Relaxed point defects in HgCdTe2 (I-42d)

Each is one defect in a periodic cell, named by the atoms that it adds and removes. Nearby atoms may have rearranged, and its site needn't be the most stable one. Unless it was free, the lattice is the bulk crystal's, which may come from another functional.

Cd in place of one Te atom (Cd13Hg12Te23, charge -1, atomic moments summing to 0.6 μB), relaxed in r2SCAN:
48
Lattice="3.2809 -9.8428 -6.5709 3.2809 9.8428 -6.5709 9.8428 -3.2809 6.5709" pbc="T T T"
Cd 7.005 0.514 -10.407
Hg 6.43 -3.262 -9.946
Cd 9.79 -0.116 -9.711
Te 4.781 -4.854 -8.283
Te 4.992 1.661 -8.333
Te 8.131 -1.773 -8.094
Hg 4.498 -8.708 -6.832
Cd 6.311 -6.574 -6.613
Cd 6.438 0.004 -6.563
Hg 3.298 3.236 -6.581
Hg 9.819 -3.42 -6.405
Te 14.857 -4.71 -4.998
Te 8.018 -5.034 -4.89
Te 4.87 -1.714 -4.946
Te 11.471 -1.676 -4.891
Te 8.16 1.62 -4.942
Te 4.915 4.923 -4.926
Hg 4.465 -6.613 -4.128
Hg 9.759 -6.64 -3.288
Hg 9.811 -0.004 -3.283
Cd 6.551 3.265 -3.283
Cd 13.098 -3.353 -3.194
Cd 6.491 -3.275 -3.189
Hg 3.245 -0.136 -3.245
Te 4.847 1.689 -1.653
Te 8.116 -8.243 -1.598
Te 4.827 -4.947 -1.64
Te 11.348 -4.933 -1.632
Te 1.515 -1.633 -1.601
Te 8.154 -1.616 -1.602
Te 11.486 1.64 -1.641
Te 8.178 4.912 -1.628
Te 11.513 -11.565 -1.549
Cd 3.204 -3.246 -0.06
Cd 9.867 -9.864 -0.01
Hg 12.903 -6.629 0.049
Hg 6.501 -6.464 0.017
Hg 6.493 0.085 0.002
Cd 9.913 3.347 -0.006
Cd 9.777 -3.267 0.064
Te 4.836 -1.601 1.639
Te 8.22 1.692 1.611
Te 8.176 -4.938 1.714
Te 11.477 -1.657 1.671
Te 11.551 -8.405 1.75
Cd 9.918 -6.631 3.252
Hg 6.537 -3.195 3.346
Cd 9.722 -0.06 3.294

One interstitial Cd atom (Cd33Hg32Te64, charge +2), relaxed in r2SCAN:
129
Lattice="13.1237 13.1237 0 -13.1237 13.1237 0 0 13.1237 13.1418" pbc="T T T"
Hg 6.358 6.56 0.004
Cd -3.27 19.687 0.027
Hg 0.213 19.654 0.015
Te -1.645 4.922 1.638
Te -4.911 8.207 1.627
Te 1.623 8.193 1.621
Te -8.209 11.475 1.644
Te -1.653 11.452 1.649
Te 4.912 11.502 1.578
Te -4.946 14.733 1.636
Te 1.661 14.743 1.568
Te -11.472 14.769 1.63
Te 8.22 14.8 1.633
Te -1.619 18.006 1.646
Te 4.937 18.055 1.633
Te -1.613 24.634 1.641
Te -8.23 17.993 1.673
Te -4.944 21.368 1.65
Te 1.674 21.379 1.662
Cd 3.286 13.12 3.245
Cd 9.852 13.153 3.248
Hg -0.003 3.271 3.26
Cd 3.236 6.547 3.25
Cd -3.282 6.56 3.252
Hg -6.555 9.822 3.267
Hg 0.018 9.83 3.289
Cd -9.845 13.12 3.262
Cd -3.292 13.092 3.256
Hg -6.566 16.34 3.321
Hg 6.557 16.395 3.287
Cd 3.317 19.692 3.256
Hg 0.013 23.004 3.318
Cd -3.275 19.678 3.382
Hg 6.306 10.107 3.56
Hg 0.297 16.093 3.579
Te -1.637 8.187 4.897
Te -4.933 11.491 4.911
Te 1.648 11.506 4.905
Te -8.224 14.737 4.936
Te 4.921 14.747 4.905
Te -11.487 18.039 4.911
Te -4.937 18.031 4.936
Te 1.685 18.085 4.947
Te 8.203 18.062 4.897
Te -8.238 21.273 4.945
Te -1.617 21.335 4.936
Te 4.923 21.327 4.914
Te 1.663 24.628 4.933
Te -1.626 27.875 4.905
Te -1.7 14.743 4.96
Te -4.855 24.635 4.955
Cd 0.007 6.564 6.527
Hg -3.272 9.83 6.502
Hg 9.83 16.388 6.493
Cd 6.562 19.678 6.526
Hg 3.264 9.856 6.564
Cd -6.561 13.114 6.561
Cd 0 13.111 6.563
Cd 6.574 13.137 6.557
Hg -3.296 16.438 6.637
Hg 3.309 16.369 6.571
Cd -6.541 19.679 6.595
Cd -0.006 19.68 6.588
Hg -3.264 22.91 6.629
Hg 3.28 22.944 6.561
Cd 0.005 26.246 6.556
Hg 3.268 29.518 6.559
Te -1.66 11.49 8.184
Te -4.942 14.764 8.209
Te 1.633 14.764 8.193
Te -8.193 18.032 8.19
Te -1.625 18.059 8.228
Te 4.93 18.059 8.187
Te -11.476 21.307 8.196
Te -4.931 21.319 8.24
Te 1.633 21.327 8.204
Te 8.168 21.363 8.165
Te -8.186 24.615 8.18
Te -1.615 24.601 8.193
Te 4.916 24.611 8.188
Te -4.89 27.877 8.191
Te 1.643 27.874 8.198
Te -1.601 31.125 8.15
Hg 9.834 19.659 9.634
Cd 0.106 9.952 9.739
Cd 6.46 16.28 9.734
Hg 3.292 13.117 9.809
Hg -3.258 13.163 9.841
Cd 0.015 16.397 9.838
Hg 3.236 19.644 9.83
Hg -9.776 19.699 9.837
Cd -6.574 22.978 9.84
Cd 0.003 22.958 9.849
Cd 6.55 22.996 9.831
Hg -3.283 26.182 9.837
Hg 3.282 26.231 9.843
Cd 0.005 29.49 9.83
Cd -6.565 16.405 9.854
Hg -3.275 19.677 9.884
Te 4.89 21.351 11.441
Te 1.677 31.141 11.433
Te -1.61 34.462 11.45
Te -1.632 14.792 11.485
Te -4.924 18.036 11.49
Te 1.628 18.036 11.493
Te -8.181 21.339 11.496
Te -1.635 21.34 11.489
Te -11.463 24.63 11.494
Te -4.921 24.585 11.486
Te 1.643 24.597 11.483
Te 8.194 24.639 11.457
Te -8.212 27.873 11.5
Te -1.627 27.854 11.459
Te 4.917 27.892 11.483
Te -4.946 31.147 11.46
Hg 0.008 13.156 13.118
Cd -3.268 16.424 13.124
Cd 3.261 16.393 13.113
Hg -6.535 19.681 13.133
Hg -0.03 19.666 13.123
Cd -3.282 22.949 13.127
Cd 3.247 22.937 13.126
Cd -9.813 22.977 13.113
Cd 9.858 23.087 13.114
Hg -6.572 26.189 13.121
Hg -0.044 26.168 13.121
Hg 6.604 26.3 13.122
Cd -3.284 29.394 13.12
Cd 3.322 29.553 13.126

One interstitial Hg atom (Cd32Hg33Te64, charge +2), relaxed in r2SCAN:
129
Lattice="13.1237 13.1237 0 -13.1237 13.1237 0 0 13.1237 13.1418" pbc="T T T"
Hg -0.079 6.613 0.023
Cd -9.83 9.844 0.015
Cd -3.299 9.854 0.016
Cd 3.2 9.853 0.029
Hg -6.569 13.087 0.01
Hg -0.042 13.114 0.016
Hg 6.55 13.344 0.022
Cd -9.814 16.375 0.016
Cd -3.27 16.395 0.01
Cd 3.276 16.419 0.02
Cd 9.818 16.435 0.008
Hg -6.563 19.441 0.031
Hg 0.025 19.673 0.018
Hg 6.55 19.699 0.012
Cd -3.195 22.965 0.027
Hg 0.051 26.177 0.026
Te -4.909 8.198 1.65
Te -11.482 14.767 1.646
Te -4.913 14.76 1.63
Te 1.629 14.772 1.633
Te -1.632 18.037 1.646
Te 1.659 21.326 1.648
Te -1.645 4.916 1.659
Te 1.619 8.207 1.666
Te -8.221 11.495 1.663
Te -1.665 11.49 1.664
Te 4.926 11.511 1.706
Te 8.232 14.805 1.704
Te -8.245 18.016 1.724
Te 4.907 18.061 1.651
Te -4.916 21.296 1.683
Te -1.628 24.609 1.682
Cd 3.231 6.569 3.31
Hg -6.559 9.835 3.261
Hg -0.036 9.845 3.298
Cd -3.276 13.153 3.301
Hg -6.536 16.335 3.306
Hg 0.005 16.392 3.317
Hg 6.539 16.455 3.306
Cd 3.264 19.672 3.307
Cd 9.847 19.681 3.294
Hg 0.041 22.944 3.299
Cd -3.256 26.247 3.303
Cd 3.266 26.256 3.301
Hg 0.005 29.514 3.296
Cd 3.184 13.197 3.366
Cd -3.197 19.603 3.371
Hg -6.529 22.935 3.498
Te -1.641 8.19 4.943
Te -4.934 11.505 4.909
Te 1.643 11.461 4.946
Te -8.207 14.752 4.949
Te 4.939 14.755 4.927
Te -11.492 18.043 4.947
Te -4.948 18.057 4.937
Te 8.205 18.065 4.946
Te 4.935 21.317 4.914
Te -1.652 21.355 4.937
Te 1.64 24.62 4.945
Te -1.639 27.889 4.94
Te -1.634 14.757 4.957
Te 1.631 18.059 4.956
Te -8.247 21.299 4.972
Te -4.882 24.643 4.977
Hg 9.778 22.94 6.513
Hg 3.32 22.958 6.526
Cd 0.019 13.104 6.581
Hg -3.278 16.425 6.557
Hg 3.266 16.361 6.553
Hg 9.821 16.382 6.571
Cd -13.113 19.69 6.583
Cd -6.567 19.685 6.6
Cd -0.022 19.714 6.568
Cd 6.576 19.717 6.567
Hg -3.289 22.938 6.638
Hg -9.849 22.964 6.642
Cd -0.004 26.249 6.578
Cd 6.563 26.229 6.57
Cd -6.563 26.256 6.597
Hg 3.289 29.522 6.581
Te -1.626 11.423 8.18
Te -4.964 14.804 8.206
Te 1.616 14.779 8.235
Te -8.199 18.042 8.224
Te -1.619 18.042 8.219
Te 4.971 18.008 8.179
Te -11.501 21.322 8.246
Te -4.945 21.321 8.245
Te 8.214 21.319 8.235
Te 1.608 21.386 8.197
Te -8.19 24.619 8.229
Te -1.626 24.611 8.223
Te 4.91 24.621 8.213
Te -4.928 27.893 8.233
Te 1.615 27.91 8.213
Te -1.62 31.149 8.194
Hg 2.947 19.343 9.528
Hg -2.994 13.389 9.59
Hg 3.278 13.14 9.842
Hg -3.279 19.646 9.841
Cd 6.556 22.974 9.779
Hg 3.218 26.227 9.815
Hg -3.206 32.804 9.82
Cd -0.008 16.409 9.899
Cd -6.571 22.972 9.884
Cd -0.024 22.982 9.905
Hg -3.276 26.235 9.857
Cd -6.556 29.507 9.896
Cd -0.005 29.534 9.881
Cd 6.549 29.552 9.898
Hg 3.289 32.796 9.868
Cd 0.004 36.087 9.895
Te -4.932 18.057 11.515
Te -8.209 21.337 11.509
Te -1.68 21.344 11.494
Te 4.875 21.268 11.491
Te -11.458 24.6 11.493
Te -4.92 24.609 11.503
Te 1.628 24.623 11.518
Te 8.261 24.684 11.483
Te -8.199 27.886 11.511
Te -1.645 27.895 11.501
Te 4.862 27.903 11.47
Te -4.867 31.164 11.466
Te 1.642 31.166 11.507
Te -1.631 34.442 11.516
Te -1.617 14.779 11.573
Te 1.608 18.037 11.579
Hg 6.548 22.982 13.004

Te in place of one Cd atom (Cd31Hg32Te65, charge +2), relaxed in r2SCAN:
128
Lattice="13.1237 13.1237 0 -13.1237 13.1237 0 0 13.1237 13.1418" pbc="T T T"
Cd 3.293 3.3 0.01
Hg 0.01 6.569 0.003
Cd -3.268 9.843 0.013
Cd 3.3 9.825 0.03
Hg -6.573 13.147 0.015
Hg 6.574 13.106 0.015
Cd -3.29 16.436 0.025
Cd 3.273 16.398 0.001
Hg -6.558 19.688 0.021
Cd -3.275 22.966 0.008
Hg -0.005 13.117 0.091
Te -1.66 4.94 1.637
Te -4.916 8.2 1.63
Te 1.641 8.211 1.65
Te -11.476 14.755 1.624
Te -4.906 14.768 1.644
Te 8.212 14.782 1.637
Te 4.91 18.046 1.638
Te -4.902 21.337 1.648
Te 1.661 21.323 1.627
Te -1.639 24.644 1.629
Te -8.211 11.484 1.654
Te -1.66 11.477 1.673
Te 4.915 11.494 1.652
Te 1.658 14.776 1.661
Te -8.208 18.06 1.657
Te -1.636 18.054 1.659
Hg 0.071 3.336 3.204
Hg -0.083 22.897 3.188
Cd -3.274 6.585 3.29
Cd 3.295 6.588 3.28
Hg 0.015 9.842 3.303
Hg 6.549 9.822 3.265
Hg -6.524 9.851 3.276
Cd -3.284 13.133 3.303
Cd 3.282 13.117 3.301
Cd 9.814 13.106 3.256
Cd -9.818 13.166 3.265
Hg -6.529 16.43 3.264
Hg -0.007 16.391 3.298
Hg 6.532 16.38 3.273
Cd -3.29 19.677 3.281
Cd 3.267 19.661 3.283
Te -1.642 8.21 4.93
Te -4.909 11.485 4.936
Te 1.64 11.499 4.937
Te -8.163 14.752 4.913
Te -1.638 14.76 4.935
Te 4.914 14.768 4.937
Te 1.647 18.041 4.931
Te -11.497 18.089 4.925
Te -4.917 18.062 4.94
Te 8.175 18.073 4.899
Te -8.196 21.33 4.936
Te -1.617 21.296 4.932
Te 4.942 21.308 4.893
Te 1.709 24.502 4.927
Te -4.948 24.638 4.915
Te -1.75 28.023 4.877
Hg -9.743 16.495 6.448
Hg -3.397 22.858 6.442
Cd -0.005 6.602 6.579
Hg 3.275 9.838 6.563
Cd -6.514 13.132 6.571
Cd 0.005 13.13 6.577
Cd 6.527 13.119 6.574
Hg -3.28 16.392 6.565
Hg 3.277 16.395 6.59
Cd 0.015 19.642 6.58
Cd -6.559 19.691 6.57
Cd 6.566 19.692 6.589
Hg 9.851 22.958 6.59
Te 0.009 26.25 6.575
Hg 9.714 16.546 6.7
Hg 3.427 22.794 6.728
Te -1.628 11.49 8.21
Te -4.909 14.765 8.225
Te 1.635 14.771 8.225
Te -1.635 18.04 8.211
Te -8.192 18.058 8.226
Te 4.922 18.062 8.214
Te -11.486 21.34 8.221
Te -4.927 21.327 8.243
Te 8.206 21.324 8.224
Te -8.21 24.613 8.215
Te -1.723 24.582 8.25
Te 4.985 24.604 8.221
Te -4.975 27.903 8.233
Te -1.627 31.212 8.237
Te 1.625 21.288 8.252
Te 1.783 27.927 8.293
Cd -6.552 16.39 9.846
Cd -0.003 9.852 9.852
Hg 3.282 13.132 9.857
Cd 0.006 16.408 9.856
Cd 6.527 16.44 9.891
Hg -3.268 19.65 9.863
Hg -9.853 19.697 9.859
Hg 3.309 19.653 9.914
Cd 0.04 22.942 9.89
Cd 6.6 22.946 9.893
Cd -6.584 22.979 9.852
Hg 9.855 26.224 9.859
Cd -0.029 29.544 9.863
Hg -3.291 32.836 9.909
Hg 3.388 26.088 10
Hg -3.375 26.394 10
Te -1.642 14.782 11.49
Te -4.929 18.037 11.494
Te 1.633 18.039 11.517
Te -8.198 21.334 11.499
Te -1.647 21.34 11.494
Te 4.931 21.342 11.516
Te -11.471 24.602 11.491
Te -4.931 24.597 11.514
Te 8.217 24.609 11.515
Te -8.211 27.904 11.512
Te -1.608 27.921 11.549
Te 4.936 27.901 11.512
Te -4.925 31.176 11.514
Te 1.643 31.158 11.489
Te -1.625 34.477 11.514
Te 1.612 24.591 11.556
Hg 0.006 13.123 13.081
Cd -3.277 16.406 13.127
Cd -9.834 22.972 13.13
Hg -0.011 32.788 13.132
Hg 6.558 32.795 13.138

Te in place of one Hg atom (Cd32Hg31Te65, charge +2), relaxed in r2SCAN:
128
Lattice="13.1237 13.1237 0 -13.1237 13.1237 0 0 13.1237 13.1418" pbc="T T T"
Te -0.003 0.003 0.001
Cd -3.272 9.846 0.006
Hg -6.5 13.091 0.011
Hg -0.003 13.11 0.002
Hg 6.493 13.134 0.013
Cd 3.292 16.403 0.013
Cd 9.807 16.438 0.038
Hg 6.566 19.673 0.01
Cd 3.349 22.925 0.071
Te -1.658 4.965 1.626
Te -4.916 8.213 1.631
Te 1.648 8.219 1.643
Te -1.646 11.488 1.644
Te -4.899 14.772 1.637
Te 1.65 14.767 1.631
Te 8.18 14.779 1.633
Te 4.925 18.046 1.648
Te -4.916 21.339 1.635
Te 1.661 21.275 1.613
Te -8.173 11.486 1.656
Te 4.903 11.483 1.656
Te -1.649 18.028 1.664
Te -8.199 18.05 1.653
Te -1.625 24.528 1.709
Te -11.424 14.864 1.776
Cd 3.28 6.576 3.268
Hg -0.014 9.836 3.282
Hg 6.55 9.836 3.28
Cd -3.279 13.116 3.281
Cd 3.277 13.139 3.283
Cd 9.797 13.189 3.299
Hg -6.534 16.392 3.277
Hg 0.031 16.384 3.289
Hg 6.551 16.416 3.316
Cd -3.286 19.68 3.265
Cd 3.299 19.668 3.298
Cd 9.821 19.705 3.294
Hg 6.592 22.935 3.316
Cd 3.344 26.193 3.333
Hg 12.974 16.54 3.425
Hg 0.213 22.787 3.467
Te -1.635 8.194 4.925
Te -4.92 11.503 4.931
Te 1.64 11.496 4.912
Te -8.195 14.781 4.927
Te -1.635 14.759 4.915
Te 4.925 14.755 4.934
Te -11.455 18.07 4.948
Te -4.916 18.062 4.921
Te 1.639 18.062 4.93
Te 8.202 18.066 4.935
Te -8.2 21.32 4.925
Te -1.668 21.317 4.944
Te 4.922 21.321 4.932
Te -4.91 24.613 4.912
Te 1.675 24.631 4.988
Te -1.666 27.878 4.967
Hg 3.257 9.828 6.531
Cd 0.011 13.128 6.538
Hg -3.268 16.394 6.534
Hg 3.308 16.426 6.549
Hg 9.812 22.925 6.541
Cd 0.008 6.575 6.573
Cd -6.569 13.128 6.56
Hg 9.806 16.424 6.606
Cd -6.555 19.686 6.565
Cd 0.004 19.681 6.577
Cd 6.566 19.693 6.58
Hg 3.318 22.924 6.621
Hg -3.287 22.979 6.602
Cd -6.545 26.25 6.566
Cd -0.003 26.253 6.605
Hg 3.277 29.494 6.603
Te -1.624 11.467 8.159
Te -4.95 14.801 8.191
Te 1.622 14.796 8.184
Te -8.19 18.05 8.202
Te -1.646 18.048 8.204
Te 4.934 18.052 8.215
Te -11.475 21.336 8.227
Te -4.932 21.331 8.216
Te 1.624 21.327 8.225
Te 8.191 21.337 8.228
Te -8.193 24.585 8.192
Te -1.635 24.613 8.222
Te 4.939 24.621 8.215
Te -4.934 27.886 8.228
Te 1.629 27.89 8.235
Te -1.623 31.178 8.203
Hg 3.423 13.278 9.719
Hg 9.69 26.087 9.689
Cd 0.034 16.455 9.833
Hg 3.298 19.69 9.843
Hg 9.828 19.657 9.833
Cd 13.05 22.908 9.814
Cd 6.57 16.419 9.856
Hg -3.273 19.692 9.851
Cd -6.556 22.965 9.868
Cd 0.003 22.97 9.864
Cd 6.544 22.96 9.86
Hg 3.278 26.22 9.859
Hg -3.267 26.257 9.863
Cd -0.013 29.533 9.861
Cd 6.546 29.538 9.871
Hg 3.289 32.777 9.854
Te -1.769 14.798 11.369
Te -11.422 24.586 11.44
Te -4.919 18.053 11.49
Te 1.643 18.06 11.503
Te -8.205 21.332 11.493
Te -1.646 21.342 11.493
Te 4.914 21.337 11.505
Te -4.904 24.598 11.486
Te 1.638 24.606 11.502
Te 8.161 24.61 11.521
Te -8.163 27.902 11.53
Te -1.633 27.899 11.503
Te 4.907 27.904 11.49
Te -4.917 31.169 11.504
Te 1.654 31.153 11.494
Te -1.641 34.424 11.501
Cd 3.315 16.443 13.107
Hg 0.013 19.727 13.129
Hg 6.555 19.675 13.126
Cd 9.805 22.923 13.073
Cd 3.278 22.971 13.135
Cd -3.271 29.528 13.131
Hg -0.022 32.721 13.13

One Cd vacancy (Cd31Hg32Te64, charge -2), relaxed in r2SCAN:
127
Lattice="13.1237 13.1237 0 -13.1237 13.1237 0 0 13.1237 13.1418" pbc="T T T"
Cd -3.277 3.287 0.004
Hg -6.565 13.096 0.007
Hg 6.556 13.123 0.001
Cd -9.859 16.381 0.023
Hg -6.565 19.671 0.001
Hg 0.008 19.674 -0.001
Hg 6.557 19.676 -0.001
Cd -3.256 22.985 0.025
Cd 3.281 22.963 0.01
Hg -0.002 26.235 0.094
Te -4.918 8.208 1.639
Te 1.647 8.203 1.636
Te -1.644 11.495 1.632
Te -4.918 14.771 1.641
Te 1.637 14.754 1.621
Te 8.224 14.764 1.648
Te -4.914 21.333 1.645
Te -1.641 4.915 1.658
Te -8.236 11.495 1.672
Te 4.917 11.481 1.654
Te -11.482 14.777 1.692
Te -8.212 18.04 1.658
Te -1.651 18.048 1.651
Te 4.912 18.047 1.651
Te 1.636 21.343 1.656
Te -1.64 24.591 1.704
Hg -0.015 9.828 3.277
Cd -3.286 13.116 3.283
Cd 3.277 13.132 3.283
Hg -6.602 16.349 3.326
Hg 0.02 16.399 3.28
Hg 6.584 16.402 3.29
Cd -9.874 19.659 3.312
Cd -3.26 19.712 3.313
Cd 3.283 19.7 3.288
Cd 9.832 19.672 3.284
Hg 6.54 22.949 3.29
Hg -6.514 22.997 3.329
Hg 0.17 23.058 3.414
Cd 3.186 26.156 3.375
Cd -3.21 26.329 3.352
Hg -0.155 29.414 3.392
Te -1.64 8.185 4.934
Te -4.937 11.499 4.931
Te 1.64 11.486 4.929
Te -1.641 14.763 4.929
Te 4.934 14.754 4.932
Te -11.498 18.003 4.926
Te 8.218 18.04 4.948
Te -4.925 18.051 4.921
Te 1.637 18.067 4.938
Te -8.202 21.324 4.921
Te -1.632 21.369 4.925
Te -8.265 14.754 4.956
Te 4.897 21.34 4.952
Te -4.86 24.618 4.954
Te 1.44 24.83 5.124
Te -1.471 27.673 5.091
Hg 3.173 23.098 6.424
Hg -3.195 29.377 6.427
Cd 0.003 13.122 6.572
Hg -3.289 16.404 6.583
Hg 3.287 16.399 6.563
Cd -6.556 19.689 6.575
Cd -0.004 19.741 6.567
Cd 6.562 19.687 6.568
Hg -9.839 22.947 6.587
Hg 9.827 22.952 6.559
Cd 6.509 26.24 6.577
Cd -6.503 26.255 6.576
Cd 0.007 32.757 6.567
Hg -3.134 23.059 6.723
Hg 3.147 29.426 6.714
Te -1.404 24.8 8.013
Te 1.436 27.712 8.055
Te -1.639 11.485 8.211
Te -4.942 14.765 8.215
Te 1.637 14.766 8.222
Te -8.208 18.033 8.19
Te 4.929 18.048 8.219
Te -1.626 18.061 8.205
Te -11.499 21.318 8.219
Te 8.197 21.325 8.228
Te -4.907 21.354 8.196
Te 1.634 21.385 8.193
Te -8.182 24.615 8.203
Te 4.88 24.617 8.215
Te -4.877 27.877 8.224
Te -1.633 31.11 8.18
Hg -3.165 26.066 9.733
Hg 3.179 26.385 9.747
Hg -3.283 19.699 9.849
Hg 3.243 19.715 9.816
Cd 6.535 22.99 9.835
Cd -0.084 23.051 9.767
Cd 0.075 29.447 9.783
Cd -6.536 29.5 9.834
Hg -3.235 32.757 9.818
Hg -3.282 13.132 9.865
Cd -0.011 16.407 9.863
Cd -13.119 22.968 9.865
Cd -6.548 22.963 9.857
Hg -9.835 26.221 9.867
Cd 6.545 29.536 9.858
Hg 3.288 32.781 9.853
Te 1.653 24.603 11.449
Te -1.656 27.887 11.447
Te -1.628 14.766 11.518
Te -4.919 18.046 11.493
Te 1.648 18.042 11.497
Te -8.205 21.338 11.495
Te 4.916 21.335 11.493
Te -1.63 21.361 11.473
Te -11.495 24.612 11.518
Te -4.904 24.616 11.481
Te 8.204 24.599 11.501
Te -8.199 27.898 11.502
Te 4.908 27.89 11.486
Te 1.631 31.148 11.483
Te -4.914 31.163 11.492
Te -1.645 34.456 11.498
Hg -0.017 19.676 13.132
Cd -3.283 22.966 13.129
Cd 3.266 22.983 13.122
Hg -0.008 26.234 13.053
Cd -3.258 29.507 13.122
Cd 3.284 29.527 13.134

One Hg vacancy (Cd32Hg31Te64, charge -2), relaxed in r2SCAN:
127
Lattice="13.1237 13.1237 0 -13.1237 13.1237 0 0 13.1237 13.1418" pbc="T T T"
Hg -0.018 6.47 0.008
Cd 3.289 9.843 0.011
Cd -3.282 16.402 0.009
Hg -6.561 19.676 0.012
Hg 0.011 19.755 0.009
Cd -9.899 16.304 0.099
Cd -3.201 23.073 0.094
Te -11.623 14.566 1.436
Te -1.461 24.818 1.412
Te -4.917 8.203 1.632
Te 1.641 8.19 1.625
Te -8.266 11.483 1.626
Te 4.928 11.496 1.642
Te -4.933 14.755 1.625
Te 1.641 14.767 1.639
Te 8.271 14.758 1.618
Te -8.223 18.038 1.641
Te 4.914 18.042 1.648
Te -1.645 18.065 1.635
Te -4.891 21.351 1.625
Te -1.638 4.863 1.665
Te -1.649 11.48 1.651
Te 1.637 21.38 1.657
Hg -0.195 23.079 3.14
Hg -6.592 9.862 3.247
Cd -9.93 13.212 3.197
Hg -12.937 16.264 3.162
Hg 6.598 16.351 3.249
Cd -3.179 26.134 3.18
Cd -3.267 6.538 3.264
Hg 0.023 9.823 3.293
Cd -3.289 13.137 3.286
Cd 3.276 13.113 3.29
Hg -6.573 16.394 3.282
Hg -0.019 16.404 3.289
Cd -9.846 19.679 3.291
Cd -3.286 19.699 3.287
Cd 3.257 19.702 3.267
Hg -6.54 22.956 3.284
Te -1.644 8.198 4.93
Te -4.918 11.484 4.924
Te 1.638 11.496 4.946
Te -8.221 14.751 4.906
Te -1.638 14.755 4.943
Te 4.919 14.761 4.927
Te -11.497 18.044 4.911
Te 1.643 18.045 4.933
Te 8.206 18.037 4.922
Te -4.924 18.057 4.924
Te -8.202 21.329 4.926
Te -1.623 21.336 4.905
Te 4.917 21.33 4.924
Te -4.897 24.633 4.899
Te 1.61 24.618 4.855
Te -1.616 27.873 4.853
Hg -9.848 16.4 6.545
Hg -3.289 22.947 6.541
Hg 3.227 22.996 6.521
Cd 0.001 26.247 6.513
Hg -3.243 29.465 6.525
Hg -3.235 9.873 6.617
Cd -6.563 13.126 6.561
Cd 0.004 13.124 6.625
Hg 3.232 16.339 6.615
Hg -3.294 16.396 6.588
Cd -13.11 19.687 6.576
Cd -6.561 19.688 6.567
Cd -0.004 19.685 6.571
Cd 6.564 19.681 6.569
Hg -9.832 22.957 6.598
Cd -6.559 26.235 6.565
Te -4.925 14.757 8.227
Te -1.628 18.034 8.22
Te 4.915 18.04 8.209
Te -8.202 18.053 8.203
Te -4.932 21.333 8.214
Te 1.637 21.328 8.219
Te 8.207 21.328 8.22
Te -11.5 21.353 8.241
Te -8.215 24.632 8.231
Te -1.632 24.611 8.187
Te 4.92 24.604 8.2
Te -4.929 27.892 8.215
Te 1.628 27.886 8.2
Te -1.639 31.165 8.203
Te -1.627 11.51 8.276
Te 1.625 14.736 8.291
Cd -6.563 16.409 9.847
Hg -3.285 19.664 9.849
Cd -6.584 22.967 9.847
Cd -0.018 22.964 9.849
Hg -3.289 26.214 9.847
Hg 3.293 26.256 9.849
Cd -0.109 16.318 9.934
Hg 3.247 19.636 9.89
Hg -9.84 19.692 9.854
Cd 6.576 22.981 9.87
Cd -6.59 29.507 9.874
Cd 0.008 29.531 9.85
Hg -3.239 32.828 9.89
Hg -3.169 13.294 9.973
Cd -13.019 23.062 9.951
Hg -9.983 26.037 9.998
Te -4.914 18.028 11.5
Te 1.631 17.977 11.514
Te -1.635 21.32 11.502
Te 4.918 21.332 11.496
Te -8.225 21.358 11.505
Te -4.942 24.604 11.503
Te 1.642 24.604 11.493
Te 8.253 24.61 11.475
Te -8.263 27.881 11.475
Te -1.645 27.893 11.492
Te 4.936 27.893 11.508
Te -4.921 31.162 11.495
Te 1.631 31.181 11.502
Te -1.633 34.514 11.51
Te -1.462 14.62 11.685
Te -11.71 24.771 11.733
Cd -3.186 16.343 13.038
Cd -9.954 23.034 13.035
Cd -3.281 22.962 13.124
Hg -6.648 26.245 13.122
Hg -0.007 26.233 13.14
Hg 6.637 26.223 13.134
Cd 3.279 29.531 13.128
Hg 6.55 32.798 13.123
